Tetragonal Ni5GeAs from first principles

Ni5GeAs was modelled from Ni5GaAs (P4/mmm; itself a constructed crystal) by replacing Ga by Ge.

Method
Structure relaxed by r2SCAN in our DFT code. Also run on that structure: the hybrid HSE06 (our DFT code). Relaxed separately: PBEsol (our DFT code) and the machine-learned potential SevenNet-l3i5.

Computing times, on virtual CPUs of a shared AMD EPYC server
Method | k-points | One run
r2SCAN (our DFT code) | 10×10×6 | 69 s on 1 CPU
PBEsol (our DFT code) | 10×10×6 | 44 s on 1 CPU
LAK (VASP) | 10×10×6 | not given
HSE06 (our DFT code) | 8×8×5 | 1.7 min on 4 CPUs
SevenNet-l3i5 | n/a | under 1 s on 1 CPU
PBEsol+DMFT (w2dynamics) | 14×14×8 | not given
One run is the wall time to compute the 7-atom cell from scratch, at fixed geometry with those k-points, plus any analysis of its bands, orbitals and charges, which differs between methods. DMFT's k-points and times are for primitive cells, which can have fewer atoms, and one run covers its bands and all the iterations of its loop.

The properties listed below are for a state with no moment on Ni. HSE06 tends to make a metal's bands too wide and its moments too large, so a GGA is often nearer to measurement. The density of states is a broadened average over interpolated bands, and can be 20% or more from the value at the Fermi level itself.

Structure
data_Ni5GeAs
_symmetry_space_group_name_H-M 'P4/mmm'
_symmetry_Int_Tables_number 123
_cell_length_a 3.632
_cell_length_b 3.632
_cell_length_c 6.326
_cell_angle_alpha 90
_cell_angle_beta 90
_cell_angle_gamma 90
loop_
_atom_site_label
_atom_site_fract_x
_atom_site_fract_y
_atom_site_fract_z
Ni1 0 0 0
Ni2 0 0.5 0.2685
Ge1 0.5 0.5 0
As1 0 0 0.5

Properties
Property | r2SCAN | HSE06 | PBEsol | SevenNet-l3i5
Formation energy (eV/atom) | −0.238 | n/a | −0.296 | −0.269
Volume per atom (Å³) | 11.92 | n/a | 11.80 | 12.28
Bulk modulus (GPa) | n/a | n/a | 198 | 163
Density of states at E_F (states/eV per atom) | 0.58 | 0.37 | 0.60 | n/a
Shear modulus (GPa) | n/a | n/a | 66 | 52
Debye temperature from elasticity (K) | n/a | n/a | 402 | 359
Highest phonon at Γ (cm⁻¹) | n/a | n/a | 309 | 276

It has no band gap in r2SCAN, and the states at the Fermi level are mainly Ni d. It has none in HSE06 either. Dynamical mean-field theory (PBEsol+DMFT in w2dynamics; U = 8.5 eV and J = 0.93 eV on Ni d; a static U of 2 eV on As p) describes the paramagnet at 600 K. Such results depend on U and J, and some true Mott insulators stay metals. The paramagnet is a Fermi liquid. It has a mass enhancement of 1.4 and no large unscreened d moment.

Stability
At 0 K, PBEsol finds an imaginary vibration in a supercell of 224 atoms, which may only come from too few k-points.